Relaxed structures from a DFT study of Sb substituting for Si at the Σ5 (310)[001] symmetric tilt grain boundary in fluorite CoSi2

They can include metastable forms and reference structures, such as a clean host or a free molecule. Learned potentials proposed many of the starting structures, and made any amorphous part.

A periodic cell (Co58SbSi115), relaxed in r2SCAN with the first 30 atoms held:
174
Lattice="10.6311 0 0 0 8.4046 0 0 0 24.8159" pbc="T T T"
Co 2.725 0.786 0.029
Si 3.656 7.072 0.006
Co 8.019 0.847 0.064
Si 0.061 6.964 0.959
Si 1.296 2.67 1.147
Si 9.299 2.707 1.142
Si 6.72 2.503 1.173
Si 3.938 2.69 1.153
Co 5.468 6.508 1.215
Co 7.831 4.404 1.833
Si 4.041 0.046 1.969
Si 6.635 0.032 1.978
Si 9.235 0.237 1.963
Si 1.421 0.259 1.953
Co 2.629 4.325 1.968
Co 8.079 4.057 22.852
Si 1.355 8.123 22.975
Si 9.35 8.109 22.986
Si 1.401 2.174 23.518
Si 9.254 2.189 23.509
Co 5.449 6.568 23.541
Si 6.733 2.352 23.583
Si 3.936 2.537 23.591
Co 0.077 6.292 23.7
Co 10.608 3.738 24.37
Si 6.377 4.64 24.621
Co 4.04 4.792 24.641
Si 8.87 5.306 24.746
Si 1.798 5.151 24.792
Si 7.248 7.15 24.793
Co 5.314 1.774 2.716
Co 10.605 1.853 2.8
Si 1.357 5.994 2.807
Si 9.256 6.001 2.767
Si 3.972 5.969 2.866
Si 6.679 6.006 2.998
Si 6.611 3.483 3.644
Si 9.234 3.533 3.606
Co 2.653 7.714 3.627
Si 1.336 3.509 3.653
Si 3.984 3.471 3.658
Co 8 7.725 3.665
Co 10.596 5.195 4.426
Si 1.315 0.986 4.483
Si 3.994 0.979 4.481
Si 6.62 0.975 4.495
Si 9.302 1.005 4.497
Co 5.3 5.147 4.547
Co 2.663 2.645 5.325
Co 7.944 2.668 5.306
Si 1.316 6.862 5.313
Si 3.972 6.857 5.332
Si 9.298 6.869 5.337
Si 6.633 6.87 5.356
Si 1.327 4.363 6.111
Si 9.284 4.354 6.131
Co 5.298 0.141 6.183
Co 10.622 0.143 6.158
Si 3.961 4.324 6.193
Si 6.636 4.334 6.207
Si 1.326 1.813 6.997
Si 3.963 1.811 7.043
Si 6.622 1.833 7.026
Si 9.277 1.827 6.997
Co 2.64 6.023 7.017
Co 7.964 6.031 7.017
Co 0.022 3.529 7.779
Si 1.306 7.701 7.821
Si 9.276 7.726 7.81
Co 5.295 3.518 7.895
Si 3.984 7.681 7.857
Si 6.608 7.68 7.867
Co 2.606 0.93 8.728
Co 7.916 0.99 8.719
Si 1.303 5.21 8.677
Si 3.919 5.156 8.704
Si 6.684 5.159 8.689
Si 9.332 5.224 8.65
Si 9.32 2.726 9.386
Si 1.301 2.673 9.483
Si 3.902 2.688 9.474
Co 0.004 6.963 9.547
Si 6.61 2.733 9.62
Co 5.297 6.772 9.622
Si 3.936 0.073 10.349
Si 6.456 0.152 10.284
Co 8.116 4.316 10.356
Co 2.558 4.32 10.46
Si 1.372 0.256 10.553
Sb 9.229 0.279 10.713
Co 5.149 1.832 11.141
Si 9.231 6.067 11.139
Si 1.374 6.176 11.114
Si 6.667 5.844 11.199
Si 3.898 6.033 11.181
Co 10.604 2.199 11.329
Co 0.065 4.642 12.039
Si 4.261 3.768 12.247
Co 6.592 3.569 12.252
Si 3.374 1.239 12.407
Si 6.911 1.257 12.428
Si 1.809 3.089 12.386
Si 8.828 3.271 12.409
Co 2.613 7.543 12.461
Co 7.892 7.521 12.559
Si 10.604 1.487 13.413
Co 5.147 1.89 13.637
Si 1.345 5.718 13.586
Si 6.677 5.686 13.586
Si 9.332 5.73 13.599
Si 3.915 5.907 13.595
Co 2.806 4.018 14.275
Co 7.997 4.066 14.401
Si 1.398 8.173 14.376
Si 9.22 8.157 14.393
Si 6.593 8.339 14.423
Si 3.996 8.367 14.406
Si 1.383 2.421 15.216
Co 0.031 6.563 15.239
Co 5.308 6.622 15.154
Si 6.648 2.43 15.295
Si 9.27 2.409 15.255
Si 3.955 2.402 15.432
Si 1.396 4.881 16.049
Co 2.631 0.68 16.089
Co 7.975 0.691 16.068
Si 4.018 4.922 16.089
Si 6.646 4.928 16.095
Si 9.291 4.901 16.085
Co 0.033 3.22 16.87
Si 1.331 7.405 16.936
Si 4.006 7.429 16.931
Si 6.632 7.422 16.919
Si 9.314 7.419 16.92
Co 5.327 3.254 16.986
Si 9.313 1.546 17.746
Si 1.329 1.533 17.764
Si 3.995 1.529 17.79
Si 6.651 1.543 17.766
Co 2.685 5.742 17.75
Co 7.966 5.759 17.764
Si 9.301 4.047 18.554
Si 1.348 4.053 18.572
Si 3.988 4.071 18.642
Si 6.659 4.087 18.632
Co 0.008 8.265 18.593
Co 5.326 8.259 18.619
Co 2.659 2.366 19.442
Co 7.979 2.383 19.441
Si 1.349 6.578 19.439
Si 9.308 6.585 19.434
Si 3.993 6.583 19.479
Si 6.661 6.59 19.48
Si 9.303 0.699 20.238
Co 10.62 4.874 20.227
Si 1.359 0.667 20.263
Si 4.011 0.713 20.312
Si 6.643 0.717 20.292
Co 5.315 4.893 20.341
Si 1.28 3.158 21.073
Si 3.926 3.245 21.118
Si 6.696 3.244 21.124
Si 9.334 3.175 21.093
Co 2.676 7.439 21.183
Co 8.028 7.467 21.167
Si 1.323 5.746 21.856
Si 6.734 5.71 21.905
Si 9.332 5.726 21.92
Co 0 1.367 21.966
Co 5.317 1.627 22.04
Si 3.96 5.66 22.063
Co 2.456 4.04 22.781
Si 4.03 8.319 22.789
Si 6.658 8.321 22.758

A periodic cell (Co58SbSi115), relaxed in r2SCAN with the first 30 atoms held:
174
Lattice="10.6311 0 0 0 8.4046 0 0 0 24.8159" pbc="T T T"
Co 2.725 0.786 0.029
Si 3.656 7.072 0.006
Co 8.019 0.847 0.064
Si 0.061 6.964 0.959
Si 1.296 2.67 1.147
Si 9.299 2.707 1.142
Si 6.72 2.503 1.173
Si 3.938 2.69 1.153
Co 5.468 6.508 1.215
Co 7.831 4.404 1.833
Si 4.041 0.046 1.969
Si 6.635 0.032 1.978
Si 9.235 0.237 1.963
Si 1.421 0.259 1.953
Co 2.629 4.325 1.968
Co 8.079 4.057 22.852
Si 1.355 8.123 22.975
Si 9.35 8.109 22.986
Si 1.401 2.174 23.518
Si 9.254 2.189 23.509
Co 5.449 6.568 23.541
Si 6.733 2.352 23.583
Si 3.936 2.537 23.591
Co 0.077 6.292 23.7
Co 10.608 3.738 24.37
Si 6.377 4.64 24.621
Co 4.04 4.792 24.641
Si 8.87 5.306 24.746
Si 1.798 5.151 24.792
Si 7.248 7.15 24.793
Co 5.315 1.773 2.715
Co 10.607 1.853 2.8
Si 1.358 5.994 2.807
Si 9.259 5.999 2.767
Si 3.975 5.967 2.867
Si 6.682 6.007 2.998
Si 6.613 3.48 3.643
Si 9.236 3.531 3.605
Co 2.656 7.713 3.628
Si 1.339 3.508 3.653
Si 3.986 3.47 3.658
Co 8.004 7.723 3.664
Co 10.598 5.193 4.426
Si 1.317 0.984 4.483
Si 3.999 0.977 4.483
Si 6.625 0.972 4.493
Si 9.307 1 4.496
Co 5.307 5.144 4.546
Co 2.665 2.645 5.327
Co 7.947 2.661 5.303
Si 1.322 6.857 5.312
Si 3.981 6.856 5.328
Si 9.301 6.866 5.34
Si 6.642 6.865 5.359
Si 1.327 4.358 6.114
Si 9.285 4.351 6.128
Co 5.311 0.137 6.182
Co 10.623 0.138 6.16
Si 3.976 4.315 6.196
Si 6.651 4.333 6.203
Si 1.327 1.813 6.994
Si 3.985 1.817 7.029
Si 6.644 1.817 7.037
Si 9.277 1.816 6.996
Co 2.655 6.014 7.014
Co 7.975 6.029 7.021
Co 0.004 3.521 7.778
Si 1.319 7.692 7.797
Si 3.999 7.673 7.846
Si 9.285 7.723 7.841
Co 5.33 3.514 7.893
Si 6.621 7.678 7.877
Co 2.645 0.952 8.699
Co 7.95 0.954 8.746
Si 6.716 5.147 8.704
Si 1.309 5.212 8.663
Si 3.95 5.156 8.695
Si 9.335 5.21 8.659
Si 9.304 2.649 9.404
Si 3.943 2.685 9.466
Si 1.297 2.75 9.454
Co 10.607 6.942 9.541
Si 6.656 2.727 9.622
Co 5.327 6.767 9.625
Si 4.088 0.124 10.265
Si 6.613 0.081 10.378
Co 2.605 4.302 10.441
Co 8.171 4.316 10.393
Si 9.164 0.249 10.565
Sb 1.289 0.294 10.694
Co 5.199 1.843 11.145
Si 1.377 6.063 11.125
Si 9.218 6.191 11.13
Si 6.686 5.833 11.193
Si 3.9 6.056 11.183
Co 10.467 2.2 11.322
Co 10.607 4.643 12.039
Si 4.243 3.771 12.234
Co 6.564 3.623 12.275
Si 3.42 1.21 12.4
Si 6.969 1.33 12.433
Si 1.776 3.082 12.359
Co 7.894 7.611 12.436
Si 8.775 3.252 12.452
Co 2.6 7.491 12.56
Si 10.532 1.491 13.406
Co 5.157 1.888 13.641
Si 1.312 5.689 13.593
Si 6.676 5.726 13.579
Si 9.31 5.753 13.589
Si 3.909 5.885 13.609
Co 2.789 3.998 14.263
Co 7.978 4.103 14.415
Si 1.369 8.18 14.398
Si 9.198 8.157 14.373
Si 3.981 8.363 14.418
Si 6.577 8.361 14.393
Co 5.308 6.633 15.15
Si 1.363 2.413 15.209
Co 0.005 6.565 15.24
Si 6.639 2.446 15.3
Si 9.251 2.432 15.255
Si 3.946 2.399 15.429
Si 1.384 4.882 16.044
Co 2.616 0.686 16.096
Co 7.963 0.696 16.052
Si 4.006 4.924 16.077
Si 6.629 4.941 16.105
Si 9.278 4.908 16.097
Co 0.022 3.224 16.869
Si 1.318 7.404 16.932
Si 3.997 7.434 16.927
Si 6.624 7.431 16.917
Si 9.299 7.428 16.921
Co 5.314 3.261 16.987
Si 9.303 1.546 17.74
Co 2.678 5.744 17.742
Si 1.318 1.541 17.769
Si 3.985 1.534 17.79
Si 6.641 1.547 17.76
Co 7.955 5.766 17.771
Si 1.341 4.056 18.569
Si 3.978 4.075 18.644
Si 6.65 4.09 18.632
Si 9.293 4.051 18.555
Co 0 8.268 18.592
Co 5.318 8.264 18.618
Co 2.652 2.37 19.444
Co 7.973 2.383 19.437
Si 1.344 6.58 19.437
Si 9.302 6.588 19.435
Si 3.986 6.584 19.475
Si 6.653 6.597 19.483
Si 9.297 0.702 20.238
Co 10.616 4.876 20.226
Si 1.354 0.669 20.261
Si 4.005 0.716 20.311
Si 6.637 0.718 20.291
Co 5.31 4.896 20.342
Si 1.274 3.161 21.075
Si 3.922 3.246 21.119
Si 6.692 3.245 21.124
Si 9.329 3.175 21.091
Co 2.672 7.44 21.181
Co 8.024 7.469 21.169
Si 1.321 5.746 21.855
Si 6.732 5.71 21.905
Si 9.329 5.728 21.921
Co 10.629 1.368 21.965
Co 5.314 1.628 22.039
Si 3.956 5.662 22.063
Co 2.454 4.041 22.782
Si 4.029 8.318 22.788
Si 6.656 8.322 22.759

A periodic cell (Co58SbSi115), relaxed in r2SCAN with the first 30 atoms held:
174
Lattice="10.6311 0 0 0 8.4046 0 0 0 24.8159" pbc="T T T"
Co 2.725 0.786 0.029
Si 3.656 7.072 0.006
Co 8.019 0.847 0.064
Si 0.061 6.964 0.959
Si 1.296 2.67 1.147
Si 9.299 2.707 1.142
Si 6.72 2.503 1.173
Si 3.938 2.69 1.153
Co 5.468 6.508 1.215
Co 7.831 4.404 1.833
Si 4.041 0.046 1.969
Si 6.635 0.032 1.978
Si 9.235 0.237 1.963
Si 1.421 0.259 1.953
Co 2.629 4.325 1.968
Co 8.079 4.057 22.852
Si 1.355 8.123 22.975
Si 9.35 8.109 22.986
Si 1.401 2.174 23.518
Si 9.254 2.189 23.509
Co 5.449 6.568 23.541
Si 6.733 2.352 23.583
Si 3.936 2.537 23.591
Co 0.077 6.292 23.7
Co 10.608 3.738 24.37
Si 6.377 4.64 24.621
Co 4.04 4.792 24.641
Si 8.87 5.306 24.746
Si 1.798 5.151 24.792
Si 7.248 7.15 24.793
Co 5.314 1.773 2.715
Co 10.607 1.851 2.801
Si 1.358 5.993 2.807
Si 9.257 5.999 2.766
Si 3.975 5.967 2.866
Si 6.68 6.006 2.997
Si 6.612 3.48 3.642
Si 9.236 3.53 3.603
Co 2.655 7.714 3.625
Si 1.339 3.506 3.652
Si 3.984 3.469 3.658
Co 8.003 7.722 3.663
Co 10.598 5.19 4.424
Si 1.313 0.979 4.484
Si 3.996 0.977 4.481
Si 6.623 0.971 4.491
Si 9.311 0.995 4.499
Co 5.304 5.143 4.546
Co 2.662 2.641 5.327
Co 7.948 2.658 5.3
Si 1.319 6.856 5.308
Si 3.978 6.856 5.323
Si 9.302 6.864 5.335
Si 6.638 6.866 5.356
Si 9.284 4.348 6.125
Si 1.327 4.357 6.113
Co 5.304 0.137 6.179
Co 10.626 0.128 6.167
Si 3.969 4.315 6.193
Si 6.65 4.33 6.197
Si 1.325 1.806 6.994
Si 3.974 1.81 7.036
Si 6.639 1.816 7.029
Si 9.278 1.813 6.992
Co 2.648 6.021 7.003
Co 7.973 6.029 7.012
Co 0.005 3.516 7.775
Si 1.312 7.693 7.833
Si 3.991 7.676 7.844
Si 9.285 7.719 7.841
Co 5.326 3.51 7.885
Si 6.617 7.677 7.871
Si 9.338 5.212 8.643
Co 2.613 0.93 8.723
Co 7.949 0.949 8.728
Si 1.305 5.202 8.652
Si 3.957 5.166 8.672
Si 6.704 5.153 8.691
Si 1.289 2.664 9.447
Si 9.291 2.653 9.397
Si 3.926 2.678 9.452
Si 6.671 2.726 9.602
Co 5.325 6.783 9.617
Co 10.618 6.952 9.558
Si 4.001 0.101 10.28
Si 6.61 0.096 10.361
Co 2.612 4.35 10.37
Co 8.161 4.342 10.363
Si 1.266 0.248 10.495
Si 9.254 0.236 10.497
Co 5.206 1.855 11.123
Si 1.415 6.203 11.1
Si 9.156 6.244 11.115
Co 10.474 2.033 11.229
Si 6.673 5.843 11.187
Si 3.91 6.059 11.168
Co 10.577 4.752 11.949
Co 6.626 3.608 12.262
Si 4.397 3.843 12.252
Si 3.529 1.114 12.381
Si 6.974 1.327 12.416
Sb 1.758 3.036 12.373
Si 8.847 3.252 12.4
Co 7.857 7.61 12.45
Co 2.627 7.519 12.497
Si 10.433 1.326 13.335
Co 5.18 1.901 13.638
Si 6.685 5.712 13.576
Si 9.314 5.749 13.573
Si 1.305 5.766 13.573
Si 3.904 5.917 13.612
Co 2.788 4.072 14.355
Co 8.005 4.085 14.393
Si 9.139 8.111 14.404
Si 1.383 8.194 14.373
Si 4.001 8.364 14.436
Si 6.576 8.373 14.398
Si 9.27 2.409 15.228
Co 0 6.575 15.237
Co 5.323 6.632 15.153
Si 1.363 2.398 15.255
Si 6.655 2.447 15.305
Si 3.954 2.415 15.425
Co 2.626 0.684 16.083
Co 7.96 0.696 16.068
Si 1.376 4.902 16.058
Si 4.02 4.942 16.108
Si 6.648 4.934 16.094
Si 9.284 4.904 16.087
Co 0.017 3.216 16.862
Si 1.319 7.409 16.929
Si 4.002 7.432 16.936
Si 6.626 7.427 16.925
Si 9.303 7.428 16.932
Co 5.326 3.263 16.989
Si 9.301 1.546 17.745
Si 1.326 1.537 17.769
Si 3.99 1.538 17.787
Si 6.644 1.548 17.768
Co 2.675 5.755 17.759
Co 7.961 5.763 17.767
Si 9.296 4.048 18.553
Si 1.34 4.056 18.565
Si 3.981 4.078 18.643
Si 6.656 4.091 18.636
Co 0.003 8.269 18.596
Co 5.319 8.265 18.621
Co 2.655 2.372 19.441
Co 7.974 2.384 19.443
Si 1.342 6.584 19.444
Si 9.304 6.587 19.437
Si 3.989 6.587 19.484
Si 6.656 6.596 19.481
Si 9.298 0.702 20.24
Co 10.616 4.875 20.225
Si 1.358 0.67 20.264
Si 4.006 0.718 20.313
Si 6.639 0.719 20.294
Co 5.313 4.897 20.344
Si 1.277 3.161 21.074
Si 3.923 3.247 21.118
Si 6.692 3.246 21.126
Si 9.331 3.176 21.093
Co 2.673 7.442 21.186
Co 8.025 7.469 21.169
Si 1.321 5.745 21.855
Si 6.734 5.711 21.906
Si 9.331 5.728 21.921
Co -0.001 1.369 21.966
Co 5.315 1.628 22.041
Si 3.956 5.662 22.064
Co 2.454 4.04 22.782
Si 4.03 8.32 22.79
Si 6.656 8.322 22.759

A periodic cell (Co58SbSi115), relaxed in r2SCAN with the first 30 atoms held:
174
Lattice="10.6311 0 0 0 8.4046 0 0 0 24.8159" pbc="T T T"
Co 2.725 0.786 0.029
Si 3.656 7.072 0.006
Co 8.019 0.847 0.064
Si 0.061 6.964 0.959
Si 1.296 2.67 1.147
Si 9.299 2.707 1.142
Si 6.72 2.503 1.173
Si 3.938 2.69 1.153
Co 5.468 6.508 1.215
Co 7.831 4.404 1.833
Si 4.041 0.046 1.969
Si 6.635 0.032 1.978
Si 9.235 0.237 1.963
Si 1.421 0.259 1.953
Co 2.629 4.325 1.968
Co 8.079 4.057 22.852
Si 1.355 8.123 22.975
Si 9.35 8.109 22.986
Si 1.401 2.174 23.518
Si 9.254 2.189 23.509
Co 5.449 6.568 23.541
Si 6.733 2.352 23.583
Si 3.936 2.537 23.591
Co 0.077 6.292 23.7
Co 10.608 3.738 24.37
Si 6.377 4.64 24.621
Co 4.04 4.792 24.641
Si 8.87 5.306 24.746
Si 1.798 5.151 24.792
Si 7.248 7.15 24.793
Co 5.315 1.774 2.715
Co 10.605 1.852 2.801
Si 1.358 5.994 2.807
Si 9.257 5.999 2.767
Si 3.973 5.969 2.867
Si 6.68 6.006 2.997
Si 6.612 3.481 3.646
Si 9.234 3.53 3.606
Co 2.653 7.716 3.627
Si 1.337 3.507 3.65
Si 3.985 3.471 3.656
Co 8.002 7.724 3.662
Co 10.597 5.191 4.424
Si 1.308 0.979 4.487
Si 3.997 0.978 4.481
Si 6.626 0.974 4.492
Si 9.309 0.998 4.503
Co 5.303 5.146 4.545
Co 2.661 2.642 5.321
Co 7.948 2.66 5.309
Si 1.315 6.86 5.311
Si 3.977 6.86 5.328
Si 9.302 6.867 5.333
Si 6.634 6.871 5.352
Si 1.326 4.357 6.11
Si 9.282 4.353 6.128
Co 5.31 0.142 6.179
Co 10.618 0.129 6.175
Si 3.962 4.321 6.186
Si 6.644 4.333 6.2
Si 1.325 1.806 6.988
Si 3.974 1.811 7.03
Si 6.639 1.823 7.046
Si 9.275 1.815 7.007
Co 2.643 6.023 7.006
Co 7.97 6.042 7.005
Co 0.014 3.515 7.774
Si 1.304 7.692 7.838
Si 3.991 7.68 7.845
Co 5.301 3.517 7.882
Si 6.617 7.691 7.875
Si 9.285 7.722 7.861
Si 9.334 5.21 8.625
Co 2.618 0.928 8.703
Si 1.304 5.2 8.653
Si 3.929 5.162 8.691
Si 6.67 5.174 8.666
Co 7.955 0.962 8.762
Si 1.321 2.67 9.45
Si 9.327 2.663 9.419
Si 3.903 2.691 9.459
Si 6.627 2.724 9.603
Co 5.292 6.793 9.606
Co 10.622 6.924 9.572
Si 3.962 0.097 10.325
Co 8.094 4.375 10.295
Si 6.587 0.091 10.351
Co 2.554 4.339 10.428
Si 1.306 0.236 10.474
Si 9.294 0.237 10.504
Co 5.151 1.847 11.126
Si 1.453 6.238 11.104
Si 9.139 6.236 11.113
Co 0.041 2.006 11.228
Si 6.642 5.868 11.18
Si 3.917 6.045 11.176
Co 0.056 4.752 11.884
Co 6.46 3.676 12.243
Si 4.181 3.751 12.211
Si 3.387 1.244 12.393
Si 6.851 1.248 12.421
Si 1.737 3.144 12.362
Sb 8.836 3.129 12.385
Co 2.652 7.55 12.496
Co 7.857 7.592 12.46
Si 0.08 1.308 13.348
Co 5.13 1.918 13.641
Si 1.323 5.689 13.552
Si 6.663 5.722 13.579
Si 9.322 5.794 13.562
Si 3.915 5.895 13.596
Co 2.792 3.998 14.256
Si 1.458 8.12 14.417
Si 9.2 8.17 14.363
Si 6.586 8.341 14.414
Si 4.004 8.378 14.411
Co 7.98 4.122 14.451
Si 1.371 2.396 15.194
Co 0.029 6.554 15.222
Co 5.302 6.629 15.159
Si 6.637 2.448 15.301
Si 9.274 2.398 15.263
Si 3.947 2.405 15.442
Co 7.97 0.694 16.047
Si 1.393 4.874 16.035
Co 2.638 0.68 16.108
Si 4.008 4.921 16.079
Si 6.632 4.944 16.114
Si 9.296 4.913 16.099
Co 0.033 3.209 16.852
Si 1.322 7.401 16.935
Si 4.008 7.427 16.939
Si 6.631 7.427 16.924
Si 9.315 7.424 16.908
Co 5.318 3.26 16.996
Si 9.305 1.542 17.743
Co 2.677 5.74 17.742
Si 1.328 1.533 17.768
Si 3.996 1.532 17.799
Si 6.649 1.546 17.76
Co 7.969 5.768 17.772
Si 9.304 4.046 18.547
Si 1.342 4.049 18.564
Si 3.98 4.075 18.648
Si 6.658 4.093 18.634
Co 0.003 8.264 18.59
Co 5.328 8.261 18.623
Co 2.655 2.368 19.446
Co 7.978 2.385 19.437
Si 1.346 6.577 19.437
Si 9.309 6.588 19.438
Si 3.989 6.583 19.474
Si 6.661 6.594 19.485
Si 9.301 0.699 20.237
Co 10.619 4.872 20.224
Si 1.356 0.666 20.261
Si 4.009 0.715 20.313
Si 6.644 0.72 20.294
Co 5.313 4.896 20.343
Si 1.276 3.159 21.075
Si 3.925 3.246 21.12
Si 6.695 3.245 21.123
Si 9.332 3.175 21.092
Co 2.674 7.439 21.181
Co 8.028 7.469 21.171
Si 1.321 5.745 21.855
Si 6.735 5.71 21.906
Si 9.332 5.726 21.919
Co -0.001 1.368 21.965
Co 5.316 1.628 22.04
Si 3.957 5.661 22.065
Co 2.455 4.04 22.782
Si 4.029 8.318 22.788
Si 6.657 8.322 22.759

A periodic cell (Co58SbSi115), relaxed in r2SCAN with the first 30 atoms held:
174
Lattice="10.6311 0 0 0 8.4046 0 0 0 24.8159" pbc="T T T"
Co 2.725 0.786 0.029
Si 3.656 7.072 0.006
Co 8.019 0.847 0.064
Si 0.061 6.964 0.959
Si 1.296 2.67 1.147
Si 9.299 2.707 1.142
Si 6.72 2.503 1.173
Si 3.938 2.69 1.153
Co 5.468 6.508 1.215
Co 7.831 4.404 1.833
Si 4.041 0.046 1.969
Si 6.635 0.032 1.978
Si 9.235 0.237 1.963
Si 1.421 0.259 1.953
Co 2.629 4.325 1.968
Co 8.079 4.057 22.852
Si 1.355 8.123 22.975
Si 9.35 8.109 22.986
Si 1.401 2.174 23.518
Si 9.254 2.189 23.509
Co 5.449 6.568 23.541
Si 6.733 2.352 23.583
Si 3.936 2.537 23.591
Co 0.077 6.292 23.7
Co 10.608 3.738 24.37
Si 6.377 4.64 24.621
Co 4.04 4.792 24.641
Si 8.87 5.306 24.746
Si 1.798 5.151 24.792
Si 7.248 7.15 24.793
Co 5.315 1.774 2.717
Co 10.607 1.853 2.801
Si 1.357 5.992 2.811
Si 9.259 5.997 2.772
Si 3.977 5.965 2.87
Si 6.678 6.004 3
Si 6.614 3.479 3.648
Si 9.235 3.53 3.61
Co 2.656 7.713 3.628
Si 1.342 3.506 3.656
Si 3.985 3.47 3.662
Co 8.001 7.722 3.665
Co 10.599 5.188 4.433
Si 1.318 0.985 4.483
Si 3.999 0.977 4.485
Si 6.623 0.972 4.497
Si 9.305 1.001 4.497
Co 5.305 5.142 4.554
Co 2.667 2.643 5.333
Co 7.947 2.66 5.312
Si 1.323 6.855 5.312
Si 3.979 6.855 5.33
Si 9.3 6.864 5.337
Si 6.638 6.866 5.361
Si 9.287 4.346 6.14
Si 1.327 4.354 6.123
Co 5.307 0.139 6.188
Co 10.624 0.136 6.153
Si 3.977 4.31 6.207
Si 6.642 4.326 6.215
Si 1.322 1.815 7
Si 3.973 1.808 7.044
Si 6.644 1.814 7.046
Si 9.285 1.821 7.005
Co 2.654 6.012 7.014
Co 7.969 6.026 7.018
Co 0.013 3.522 7.801
Si 1.324 7.699 7.801
Si 9.277 7.726 7.82
Co 5.322 3.502 7.918
Si 3.991 7.675 7.851
Si 6.62 7.678 7.88
Co 2.602 0.93 8.725
Co 7.965 0.948 8.748
Si 3.932 5.149 8.707
Si 6.709 5.145 8.705
Si 1.294 5.224 8.664
Si 9.349 5.234 8.651
Si 9.315 2.643 9.43
Si 1.302 2.67 9.499
Si 3.906 2.668 9.468
Co 10.625 7.032 9.528
Si 6.685 2.718 9.632
Co 5.317 6.768 9.626
Si 3.982 0.108 10.285
Si 6.628 0.057 10.351
Co 8.183 4.346 10.365
Co 2.536 4.352 10.428
Si 1.271 0.285 10.549
Si 9.284 0.264 10.552
Co 5.225 1.757 11.121
Si 1.341 6.204 11.09
Si 3.832 6.17 11.146
Si 9.259 6.197 11.1
Si 6.728 5.874 11.183
Co 10.553 2.095 11.28
Co 0.046 4.647 11.99
Co 6.717 3.535 12.252
Sb 4.309 3.822 12.292
Si 3.389 1.183 12.385
Si 7.031 1.271 12.397
Si 1.711 3.006 12.414
Si 8.899 3.248 12.426
Co 7.955 7.585 12.438
Co 2.541 7.553 12.482
Si 10.546 1.415 13.359
Co 5.23 1.735 13.637
Si 1.28 5.749 13.563
Si 6.723 5.744 13.576
Si 9.335 5.746 13.562
Si 3.816 6.032 13.653
Co 2.692 4.09 14.315
Co 8.012 4.093 14.395
Si 1.371 8.186 14.396
Si 9.194 8.151 14.382
Si 6.604 8.338 14.394
Si 3.994 8.386 14.434
Co 5.315 6.627 15.146
Si 1.357 2.418 15.189
Si 9.273 2.414 15.23
Co 10.627 6.581 15.24
Si 6.653 2.442 15.278
Si 3.95 2.43 15.372
Co 2.619 0.701 16.078
Co 7.976 0.698 16.054
Si 1.358 4.908 16.065
Si 3.999 4.933 16.08
Si 6.643 4.934 16.082
Si 9.284 4.908 16.087
Co 0.021 3.216 16.859
Si 1.321 7.415 16.93
Si 4 7.444 16.93
Si 6.626 7.436 16.912
Si 9.3 7.428 16.927
Co 5.318 3.265 16.957
Si 9.304 1.549 17.742
Si 6.644 1.554 17.749
Co 2.68 5.756 17.749
Si 1.323 1.543 17.764
Si 3.987 1.547 17.767
Co 7.954 5.765 17.761
Si 9.293 4.051 18.547
Si 1.341 4.059 18.561
Si 3.985 4.078 18.63
Si 6.646 4.088 18.62
Co 0.002 8.27 18.593
Co 5.319 8.273 18.613
Co 2.658 2.374 19.435
Co 7.971 2.387 19.435
Si 1.343 6.585 19.438
Si 9.301 6.588 19.432
Si 3.991 6.591 19.476
Si 6.653 6.599 19.475
Si 9.296 0.705 20.236
Co 10.615 4.877 20.22
Si 1.358 0.674 20.257
Si 4.006 0.721 20.306
Si 6.638 0.722 20.288
Co 5.312 4.899 20.337
Si 1.278 3.162 21.07
Si 3.925 3.249 21.114
Si 6.691 3.247 21.121
Si 9.329 3.178 21.088
Co 2.672 7.444 21.181
Co 8.023 7.47 21.165
Si 1.32 5.746 21.851
Si 6.733 5.711 21.901
Si 9.33 5.728 21.918
Co -0.001 1.369 21.963
Co 5.314 1.629 22.039
Si 3.956 5.664 22.06
Co 2.455 4.042 22.779
Si 4.03 8.32 22.787
Si 6.655 8.322 22.757
